Relaxed structures: I4/mmm TiAl3(001) on P63/mmc CuS(0001)

5 cells of TiAl3(001) on 6 of CuS(0001), with [100] along [11-20]; the film is strained by +2.3% and −1.6% in the plane and +0.1% along its normal. The learned potential PET-MAD placed the film on the substrate, for up to three pairs of terminations. DFT then relaxed up to 6 Å on each side of the interface, with the rest of the substrate held and the rest of the film rigid, and the same atoms of each slab alone.

The interface (45 Al, 36 Cu, 36 S and 15 Ti atoms), relaxed in r2SCAN+rVV10:
132
Lattice="3.755 0 0 0 19.5114 0 0 0 40.32" pbc="T T F"
S 1.871 1.079 6.834
Cu 3.749 2.163 6.819
S 3.749 4.331 6.834
Cu 1.872 5.415 6.819
S 1.871 7.583 6.834
Cu 3.749 8.667 6.819
S 3.749 10.834 6.834
Cu 1.872 11.919 6.819
S 1.871 14.086 6.834
Cu 3.749 15.171 6.819
S 3.749 17.338 6.834
Cu 1.872 18.423 6.819
Cu 1.881 1.081 9.11
Cu 0.003 4.333 9.11
Cu 1.881 7.585 9.11
Cu 0.003 10.836 9.11
Cu 1.881 14.088 9.11
Cu 0.003 17.34 9.11
S 1.879 3.248 9.85
S 0.002 6.5 9.85
S 1.879 9.752 9.85
S 0.002 13.004 9.85
S 1.879 16.256 9.85
S 0.002 19.508 9.85
S 0 0 11.947
S 1.877 3.252 11.947
S 0 6.504 11.947
S 1.877 9.756 11.947
S 0 13.008 11.947
S 1.877 16.259 11.947
Cu 0 2.168 12.642
Cu 1.877 5.42 12.642
Cu 0 8.672 12.642
Cu 1.877 11.924 12.642
Cu 0 15.175 12.642
Cu 1.877 18.427 12.642
Cu 1.877 1.084 14.965
S 0 2.168 14.965
Cu 0 4.336 14.965
S 1.877 5.42 14.965
Cu 1.877 7.588 14.965
S 0 8.672 14.965
Cu 0 10.84 14.965
S 1.877 11.924 14.965
Cu 1.877 14.092 14.965
S 0 15.175 14.965
Cu 0 17.343 14.965
S 1.877 18.427 14.965
Cu 1.906 12.147 17.175
Cu 0.019 2.026 17.438
Cu 1.892 5.324 17.385
Cu 0.026 15.216 17.361
Cu 1.881 18.375 17.484
Cu 0.022 8.707 17.566
S 0.027 13.069 17.933
S 1.896 3.159 18.032
S 0.014 6.474 17.962
S 1.899 9.954 17.992
S 1.903 16.207 18.027
S 0.004 19.374 18.169
S 1.9 10.95 19.903
Cu 3.752 6.141 20.107
Cu 0.024 12.393 20.119
Cu 1.917 15.724 20.207
Cu 1.913 3.074 20.291
Cu 3.74 19.241 20.46
S 0.032 1.946 20.753
S 0.034 14.516 20.863
S 1.871 5.219 21.179
S 1.869 17.837 21.162
S 3.745 8.065 21.354
Cu 1.864 9.422 21.416
Ti 3.741 5.957 22.87
Al 1.861 11.614 22.931
Ti 3.741 13.578 22.942
Ti 3.735 17.532 22.883
Ti 3.737 1.847 22.974
Al 1.861 3.847 23.091
Al 1.859 19.454 23.13
Ti 3.74 9.736 23.176
Al 1.859 15.524 23.199
Al 1.863 7.85 23.352
Al 3.739 3.879 25.119
Al 1.863 5.805 25.149
Al 1.861 17.529 25.123
Al 1.861 1.917 25.173
Al 1.863 9.786 25.248
Al 3.74 11.687 25.162
Al 1.861 13.603 25.156
Al 3.739 15.567 25.171
Al 3.738 19.461 25.171
Al 3.74 7.789 25.27
Ti 1.862 3.866 27.249
Al 3.739 1.916 27.291
Al 3.74 5.807 27.283
Ti 1.863 7.763 27.293
Al 3.74 9.748 27.319
Ti 1.863 11.71 27.3
Al 3.74 13.646 27.288
Ti 1.862 15.588 27.252
Al 3.739 17.533 27.272
Ti 1.862 19.476 27.261
Al 1.862 1.926 29.415
Al 3.74 3.876 29.397
Al 1.862 5.828 29.415
Al 3.74 7.779 29.397
Al 1.862 9.731 29.415
Al 3.74 11.681 29.397
Al 1.862 13.633 29.415
Al 3.74 15.583 29.397
Al 1.862 17.535 29.415
Al 3.74 19.485 29.397
Al 1.862 3.877 31.49
Al 1.862 7.779 31.49
Al 1.862 11.681 31.49
Al 1.862 15.584 31.49
Al 1.862 19.486 31.49
Ti 3.741 1.924 31.552
Ti 3.741 5.827 31.552
Ti 3.741 9.729 31.552
Ti 3.741 13.631 31.552
Ti 3.741 17.533 31.552
Al 1.86 1.928 33.59
Al 3.74 3.878 33.589
Al 1.86 5.831 33.59
Al 3.74 7.78 33.589
Al 1.86 9.733 33.59
Al 3.74 11.682 33.589
Al 1.86 13.635 33.59
Al 3.74 15.585 33.589
Al 1.86 17.538 33.59
Al 3.74 19.487 33.589

The strained slab of I4/mmm TiAl3(001) alone (45 Al and 15 Ti atoms), relaxed in r2SCAN+rVV10:
60
Lattice="3.755 0 0 0 19.5114 0 0 0 24" pbc="T T F"
Al 1.868 0.031 6.655
Al 1.868 3.933 6.654
Al 1.868 7.836 6.655
Al 1.868 11.738 6.655
Al 1.868 15.64 6.655
Ti 3.746 1.982 6.769
Ti 3.746 5.885 6.769
Ti 3.746 9.787 6.77
Ti 3.746 13.689 6.77
Ti 3.746 17.591 6.77
Al 3.746 0.031 8.835
Al 1.868 1.982 8.85
Al 3.746 3.933 8.835
Al 1.868 5.885 8.85
Al 3.746 7.836 8.835
Al 1.868 9.787 8.85
Al 3.746 11.738 8.835
Al 1.868 13.689 8.85
Al 3.746 15.64 8.835
Al 1.868 17.592 8.85
Ti 1.868 0.031 11.012
Al 3.746 1.983 10.963
Ti 1.868 3.934 11.012
Al 3.746 5.885 10.963
Ti 1.868 7.836 11.012
Al 3.746 9.787 10.963
Ti 1.868 11.738 11.012
Al 3.746 13.689 10.963
Ti 1.868 15.64 11.012
Al 3.746 17.592 10.963
Al 3.746 0.031 13.121
Al 1.868 1.984 13.139
Al 3.746 3.934 13.121
Al 1.868 5.886 13.139
Al 3.746 7.836 13.121
Al 1.868 9.788 13.139
Al 3.746 11.738 13.121
Al 1.868 13.69 13.139
Al 3.746 15.64 13.121
Al 1.868 17.593 13.139
Al 1.868 0.032 15.215
Al 1.868 3.934 15.215
Al 1.868 7.837 15.215
Al 1.868 11.739 15.215
Al 1.868 15.641 15.215
Ti 3.747 1.982 15.277
Ti 3.747 5.884 15.277
Ti 3.747 9.786 15.277
Ti 3.747 13.688 15.277
Ti 3.747 17.591 15.277
Al 3.746 0.033 17.314
Al 1.867 1.986 17.315
Al 3.746 3.935 17.314
Al 1.867 5.888 17.315
Al 3.746 7.837 17.314
Al 1.867 9.79 17.315
Al 3.746 11.74 17.314
Al 1.867 13.693 17.315
Al 3.746 15.642 17.314
Al 1.867 17.595 17.315

The interface (45 Al, 36 Cu, 36 S and 15 Ti atoms), relaxed in r2SCAN+rVV10:
132
Lattice="3.755 0 0 0 19.5114 0 0 0 40.32" pbc="T T F"
Cu 3.73 2.156 7.018
Cu 1.852 5.407 7.018
Cu 3.73 8.659 7.018
Cu 1.852 11.911 7.018
Cu 3.73 15.163 7.018
Cu 1.852 18.415 7.018
S 1.853 3.238 7.216
S 3.731 6.49 7.216
S 1.853 9.742 7.216
S 3.731 12.994 7.216
S 1.853 16.246 7.216
S 3.731 19.498 7.216
S 3.732 0.001 9.403
S 1.854 3.253 9.403
S 3.732 6.505 9.403
S 1.854 9.757 9.403
S 3.732 13.008 9.403
S 1.854 16.26 9.403
Cu 1.853 1.084 10.09
Cu 3.731 4.336 10.09
Cu 1.853 7.588 10.09
Cu 3.731 10.84 10.09
Cu 1.853 14.092 10.09
Cu 3.731 17.344 10.09
S 1.877 1.084 12.398
Cu 0 2.168 12.398
S 0 4.336 12.398
Cu 1.877 5.42 12.398
S 1.877 7.588 12.398
Cu 0 8.672 12.398
S 0 10.84 12.398
Cu 1.877 11.924 12.398
S 1.877 14.092 12.398
Cu 0 15.175 12.398
S 0 17.343 12.398
Cu 1.877 18.427 12.398
Cu 1.877 1.084 14.721
Cu 0 4.336 14.721
Cu 1.877 7.588 14.721
Cu 0 10.84 14.721
Cu 1.877 14.092 14.721
Cu 0 17.343 14.721
S 0 0 15.416
S 1.877 3.252 15.416
S 0 6.504 15.416
S 1.877 9.756 15.416
S 0 13.008 15.416
S 1.877 16.259 15.416
S 0 0.015 17.519
S 1.878 3.281 17.52
S 1.876 9.793 17.53
S 0 13.063 17.514
S 1.877 16.281 17.545
S 0.001 6.497 17.555
Cu 0.001 2.193 18.09
Cu 1.878 12.004 18.081
Cu 3.752 8.698 18.167
Cu 3.755 15.222 18.234
Cu 1.877 18.453 18.168
Cu 1.879 5.43 18.303
Cu 1.872 7.7 19.598
S 1.866 11.55 20.272
S 0 2.317 20.37
S 1.871 18.471 20.437
Cu 3.741 4.461 20.466
S 3.749 15.089 20.615
S 1.865 5.545 20.741
S 3.748 8.315 20.733
Cu 1.877 1.211 20.927
Cu 3.744 10.615 20.872
Cu 1.871 13.637 20.922
Cu 3.748 17.314 21.06
Ti 1.865 3.47 22.464
Ti 1.867 7.449 22.481
Ti 1.867 11.451 22.698
Ti 1.866 15.41 22.681
Al 3.745 1.416 22.773
Al 3.745 13.376 22.807
Ti 1.868 18.907 22.751
Al 3.744 5.471 22.912
Al 3.744 9.463 22.969
Al 3.744 17.19 23.398
Al 3.744 3.474 24.769
Al 1.866 5.471 24.832
Al 3.744 7.455 24.811
Al 1.866 1.58 24.862
Al 1.866 9.418 24.878
Al 3.744 11.406 24.899
Al 1.867 13.308 24.916
Al 3.744 15.159 24.966
Al 3.744 19.203 24.986
Al 1.867 17.164 25.099
Ti 3.744 5.478 26.912
Ti 3.744 1.608 26.972
Al 1.866 3.538 26.978
Al 1.866 7.43 26.981
Ti 3.744 9.383 26.965
Al 1.866 11.345 27.025
Ti 3.744 13.283 27.014
Ti 3.744 17.184 27.049
Al 1.866 15.214 27.073
Al 1.866 19.163 27.076
Al 1.866 1.584 29.116
Al 3.743 3.536 29.134
Al 1.866 5.486 29.116
Al 3.743 7.438 29.134
Al 1.866 9.388 29.116
Al 3.743 11.34 29.134
Al 1.866 13.291 29.116
Al 3.743 15.243 29.134
Al 1.866 17.193 29.116
Al 3.743 19.145 29.134
Al 3.744 1.585 31.209
Al 3.744 5.487 31.209
Al 3.744 9.389 31.209
Al 3.744 13.291 31.209
Al 3.744 17.194 31.209
Ti 1.867 3.534 31.272
Ti 1.867 7.436 31.272
Ti 1.867 11.339 31.272
Ti 1.867 15.241 31.272
Ti 1.867 19.143 31.272
Al 1.866 1.585 33.308
Al 3.742 3.538 33.309
Al 1.866 5.488 33.308
Al 3.742 7.441 33.309
Al 1.866 9.39 33.308
Al 3.742 11.343 33.309
Al 1.866 13.292 33.308
Al 3.742 15.245 33.309
Al 1.866 17.194 33.308
Al 3.742 19.147 33.309

The interface (45 Al, 36 Cu, 36 S and 15 Ti atoms), relaxed in r2SCAN+rVV10:
132
Lattice="3.755 0 0 0 19.5114 0 0 0 40.32" pbc="T T F"
Cu 3.73 2.156 6.948
Cu 1.852 5.407 6.948
Cu 3.73 8.659 6.948
Cu 1.852 11.911 6.948
Cu 3.73 15.163 6.948
Cu 1.852 18.415 6.948
S 1.853 3.238 7.146
S 3.731 6.49 7.146
S 1.853 9.742 7.146
S 3.731 12.994 7.146
S 1.853 16.246 7.146
S 3.731 19.498 7.146
S 3.732 0.001 9.333
S 1.854 3.253 9.333
S 3.732 6.505 9.333
S 1.854 9.757 9.333
S 3.732 13.008 9.333
S 1.854 16.26 9.333
Cu 1.853 1.084 10.02
Cu 3.731 4.336 10.02
Cu 1.853 7.588 10.02
Cu 3.731 10.84 10.02
Cu 1.853 14.092 10.02
Cu 3.731 17.344 10.02
S 1.877 1.084 12.328
Cu 0 2.168 12.328
S 0 4.336 12.328
Cu 1.877 5.42 12.328
S 1.877 7.588 12.328
Cu 0 8.672 12.328
S 0 10.84 12.328
Cu 1.877 11.924 12.328
S 1.877 14.092 12.328
Cu 0 15.175 12.328
S 0 17.343 12.328
Cu 1.877 18.427 12.328
Cu 1.877 1.084 14.651
Cu 0 4.336 14.651
Cu 1.877 7.588 14.651
Cu 0 10.84 14.651
Cu 1.877 14.092 14.651
Cu 0 17.343 14.651
S 0 0 15.346
S 1.877 3.252 15.346
S 0 6.504 15.346
S 1.877 9.756 15.346
S 0 13.008 15.346
S 1.877 16.259 15.346
S 1.899 3.26 17.44
S 0.032 6.497 17.447
S 0.059 12.988 17.447
S 3.738 0.009 17.453
S 1.854 9.734 17.47
S 1.93 16.274 17.476
Cu 1.907 5.417 18.049
Cu 0.022 2.177 18.076
Cu 3.728 8.659 18.149
Cu 1.953 11.905 18.089
Cu 0.062 15.154 18.098
Cu 1.862 18.445 18.136
Cu 1.989 14.196 19.689
S 2.174 5.421 20.269
S 0.091 2.313 20.378
S 1.825 12.059 20.419
S 1.662 18.432 20.41
Cu 1.98 1.105 20.545
S 3.329 8.722 20.496
Cu 3.72 10.895 20.557
S 0.106 15.068 20.551
Cu 1.372 7.446 20.722
Cu 3.502 17.244 20.776
Cu 0.344 4.509 21.209
Al 2.39 12.196 22.734
Al 0.498 14.244 22.75
Al 0.483 2.503 22.782
Al 2.346 4.454 22.896
Al 0.521 6.342 22.926
Al 2.387 8.281 22.854
Al 0.501 10.234 22.895
Al 2.423 16.258 22.896
Al 0.541 18.183 22.919
Al 2.387 0.553 22.954
Ti 2.385 14.202 24.711
Ti 2.376 10.275 24.789
Al 0.508 12.238 24.841
Al 0.506 0.566 24.944
Ti 2.375 2.501 24.853
Ti 2.394 6.377 24.892
Al 0.505 8.323 24.926
Al 0.511 16.164 24.913
Ti 2.387 18.128 24.895
Al 0.503 4.436 24.974
Al 2.384 0.55 27.021
Al 0.508 2.489 27.014
Al 2.384 4.436 27.022
Al 0.51 6.389 27.017
Al 2.389 8.34 27.007
Al 0.51 10.294 26.979
Al 2.384 12.243 26.966
Al 0.509 14.196 26.953
Al 2.388 16.148 26.999
Al 0.508 18.102 27.013
Ti 0.508 0.539 29.117
Ti 0.508 4.441 29.117
Ti 0.508 8.343 29.117
Ti 0.508 12.246 29.117
Ti 0.508 16.148 29.117
Al 2.385 2.49 29.181
Al 2.385 6.393 29.181
Al 2.385 10.295 29.181
Al 2.385 14.197 29.181
Al 2.385 18.099 29.181
Al 2.383 0.537 31.312
Al 0.508 2.491 31.325
Al 2.383 4.439 31.312
Al 0.508 6.393 31.325
Al 2.383 8.342 31.312
Al 0.508 10.295 31.325
Al 2.383 12.244 31.312
Al 0.508 14.197 31.325
Al 2.383 16.146 31.312
Al 0.508 18.1 31.325
Ti 2.386 2.484 33.362
Ti 2.386 6.387 33.362
Ti 2.386 10.289 33.362
Ti 2.386 14.191 33.362
Ti 2.386 18.093 33.362
Al 0.508 0.533 33.468
Al 0.508 4.436 33.468
Al 0.508 8.338 33.468
Al 0.508 12.24 33.468
Al 0.508 16.142 33.468

The strained slab of I4/mmm TiAl3(001) alone (45 Al and 15 Ti atoms), relaxed in r2SCAN+rVV10:
60
Lattice="3.755 0 0 0 19.5114 0 0 0 24" pbc="T T F"
Al 2.407 0.53 6.697
Al 0.53 2.481 6.7
Al 2.408 4.432 6.696
Al 0.53 6.383 6.7
Al 2.407 8.334 6.696
Al 0.529 10.286 6.7
Al 2.408 12.236 6.696
Al 0.529 14.188 6.7
Al 2.407 16.139 6.697
Al 0.529 18.09 6.7
Ti 2.407 2.481 8.695
Ti 2.407 6.384 8.695
Ti 2.407 10.286 8.695
Ti 2.407 14.188 8.695
Ti 2.407 18.09 8.695
Al 0.529 0.53 8.798
Al 0.529 4.433 8.797
Al 0.529 8.335 8.797
Al 0.529 12.237 8.797
Al 0.529 16.139 8.797
Al 0.529 2.482 10.85
Al 0.529 6.384 10.85
Al 0.529 10.287 10.849
Al 0.529 14.189 10.85
Al 0.529 18.091 10.85
Al 2.406 0.53 10.857
Al 2.406 4.433 10.857
Al 2.406 8.335 10.857
Al 2.406 12.237 10.857
Al 2.406 16.139 10.857
Ti 0.529 0.531 12.964
Al 2.405 2.482 13.028
Ti 0.529 4.433 12.964
Al 2.405 6.385 13.028
Ti 0.529 8.335 12.964
Al 2.405 10.287 13.028
Ti 0.529 12.238 12.964
Al 2.405 14.189 13.028
Ti 0.529 16.14 12.964
Al 2.405 18.091 13.028
Al 2.403 0.529 15.159
Al 0.528 2.483 15.172
Al 2.403 4.431 15.159
Al 0.528 6.385 15.172
Al 2.403 8.334 15.159
Al 0.528 10.287 15.172
Al 2.403 12.236 15.159
Al 0.528 14.19 15.172
Al 2.403 16.138 15.159
Al 0.528 18.092 15.172
Ti 2.406 2.476 17.209
Ti 2.406 6.379 17.209
Ti 2.406 10.281 17.209
Ti 2.406 14.183 17.209
Ti 2.406 18.085 17.209
Al 0.529 0.525 17.315
Al 0.529 4.428 17.315
Al 0.529 8.33 17.315
Al 0.529 12.232 17.315
Al 0.529 16.135 17.315
